Crystal record: NaScSSe (P3m1)

This crystal was derived from LiScSSe (P3m1; itself a constructed crystal) by replacing Li by Na.

PBEsol: plane-wave DFT (Quantum ESPRESSO), gave the structure
HSE06: hybrid DFT (VASP), relaxed for itself
PET-OMat-S: machine-learned potential, relaxed for itself

Computing times, on virtual CPUs of a shared Intel Xeon server
Method | k-points | One run
PBEsol (Quantum ESPRESSO) | 8×8×4 | 90 s on 1 CPU
r2SCAN (GPAW) | 8×8×4 | not given
mBEEF (VASP) | 8×8×4 | not given
DD-RSH-CAM (VASP) | 5×5×2 | not given
HSE06 (VASP) | 5×5×3 | not given
PET-OMat-S | n/a | under 1 s on 1 CPU
One run is the wall time to compute the 4-atom cell from scratch, at fixed geometry with those k-points, plus any analysis of its bands, orbitals and charges, which differs between methods. One run of DD-RSH-CAM (VASP) leaves out the run for its permittivity. Semilocal runs correct the energies, forces and stresses of HSE06 (VASP) for a coarse k-mesh, and a single run's time leaves them out.

A machine-learned potential finds that this structure, once disturbed, distorts and gains at least 73 meV per atom. The formation energy's elemental references include the S8 molecule. The HSE06 k-mesh is coarse, which can put its gap about 0.05 eV off.

data_NaScSSe
_symmetry_space_group_name_H-M 'P3m1'
_symmetry_Int_Tables_number 156
_cell_length_a 3.844
_cell_length_b 3.844
_cell_length_c 7.296
_cell_angle_alpha 90
_cell_angle_beta 90
_cell_angle_gamma 120
loop_
_atom_site_label
_atom_site_fract_x
_atom_site_fract_y
_atom_site_fract_z
Na1 0 0 0.9856
S1 0 0 0.6195
Sc1 0.3333 0.6667 0.4468
Se1 0.6667 0.3333 0.228

Na has 1 S at 2.67 and 3 Se at 2.84 Å; Sc has 3 S at 2.55 and 3 Se at 2.73 Å.

Band gap (eV): PBEsol gives 1.61, HSE06 gives 2.76
Formation energy (eV/atom): PBEsol gives −1.605, HSE06 gives −1.789, PET-OMat-S gives −1.589
Volume per atom (Å³): PBEsol gives 23.34, HSE06 gives 23.89, PET-OMat-S gives 24.24
Harmonic-mean electron mass (m_e): PBEsol gives 1.179
Highest TO phonon at Γ (cm⁻¹): PBEsol gives 323, PET-OMat-S gives 314

In PBEsol the gap is indirect; the valence edge is mainly Se p and S p; the conduction edge is mainly Sc d.

At 0 K, PBEsol finds it unstable against strain.